Relaxed surfaces of RbAu (Fm-3m)

Miller indices refer to the conventional cell with roughly a = 7.0 Å. A slab's termination, or an adsorbate's site, needn't be the most stable one. Unless it was free, the lattice is the bulk crystal's, which may come from another functional.

A (100) slab (4 Au and 4 Rb atoms), relaxed in r2SCAN:
8
Lattice="4.9198 0 0 0 4.9198 0 0 0 26.3366" pbc="T T F"
Au 2.46 2.46 7.947
Rb 0 0 7.983
Au 0 0 11.438
Rb 2.46 2.46 11.411
Rb 0 0 14.926
Au 2.46 2.46 14.899
Au 0 0 18.389
Rb 2.46 2.46 18.354

A (110) slab (12 Au and 12 Rb atoms), relaxed in r2SCAN:
24
Lattice="6.9577 0 0 0 9.8397 0 0 0 30.6595" pbc="T T F"
Au 3.479 0 7.961
Rb 0 0 8.061
Au 0 2.409 10.436
Rb 3.479 2.355 10.418
Au 0 7.43 10.436
Rb 3.479 7.484 10.418
Rb 0 4.92 12.793
Au 3.479 4.92 12.76
Rb 0 0 12.918
Au 3.479 0 12.946
Au 0 2.524 15.33
Rb 3.479 2.528 15.33
Au 0 7.315 15.33
Rb 3.479 7.312 15.33
Rb 0 0 17.742
Au 3.479 0 17.713
Rb 0 4.92 17.867
Au 3.479 4.92 17.9
Au 0 2.409 20.224
Rb 3.479 2.355 20.241
Au 0 7.43 20.224
Rb 3.479 7.484 20.241
Rb 0 0 22.598
Au 3.479 0 22.698

A (210) slab (10 Au and 10 Rb atoms), relaxed in r2SCAN:
20
Lattice="6.9577 0 0 -3.4789 7.779 0 0 0 29.9021" pbc="T T F"
Au 3.479 0.121 7.936
Rb 0 0.188 7.981
Au 0 3.106 9.643
Rb 3.479 3.055 9.626
Rb 0 6.272 10.962
Au 3.479 6.253 10.956
Rb 0 1.527 12.695
Au 3.479 1.517 12.709
Au 0 4.717 14.096
Rb 3.479 4.703 14.103
Rb 0 7.743 15.799
Au 3.479 7.73 15.806
Rb 0 3.14 17.207
Au 3.479 3.15 17.193
Au 0 6.194 18.946
Rb 3.479 6.174 18.94
Au 0 1.562 20.259
Rb 3.479 1.613 20.276
Rb 0 4.479 21.921
Au 3.479 4.546 21.966

A (311) slab (14 Au and 14 Rb atoms), relaxed in r2SCAN:
28
Lattice="8.5214 0 0 2.8405 9.4208 0 0 0 30.5848" pbc="T T F"
Au 8.799 5.189 8.052
Rb 3.063 6.628 9.036
Rb 1.556 2.317 9.05
Au 5.547 8.691 10.106
Au 4.389 3.755 10.181
Rb 7.158 5.626 10.954
Rb 5.61 0.794 11.195
Au 8.471 2.544 12.103
Au 9.999 7.295 12.098
Rb 2.835 4.27 13.176
Rb 4.238 9.012 13.267
Au 5.72 5.987 14.161
Au 4.25 1.286 14.294
Rb 7.101 2.998 15.292
Rb 8.521 7.708 15.292
Au 1.431 4.709 16.291
Au 8.483 0.008 16.424
Rb 4.284 6.403 17.318
Rb 2.846 1.725 17.409
Au 5.732 3.451 18.482
Au 7.044 8.121 18.487
Rb 8.592 5.201 19.389
Rb 7.045 0.369 19.631
Au 1.291 2.24 20.404
Au 2.974 6.724 20.479
Rb 4.125 3.678 21.534
Rb 5.458 8.788 21.549
Au 5.403 0.806 22.533
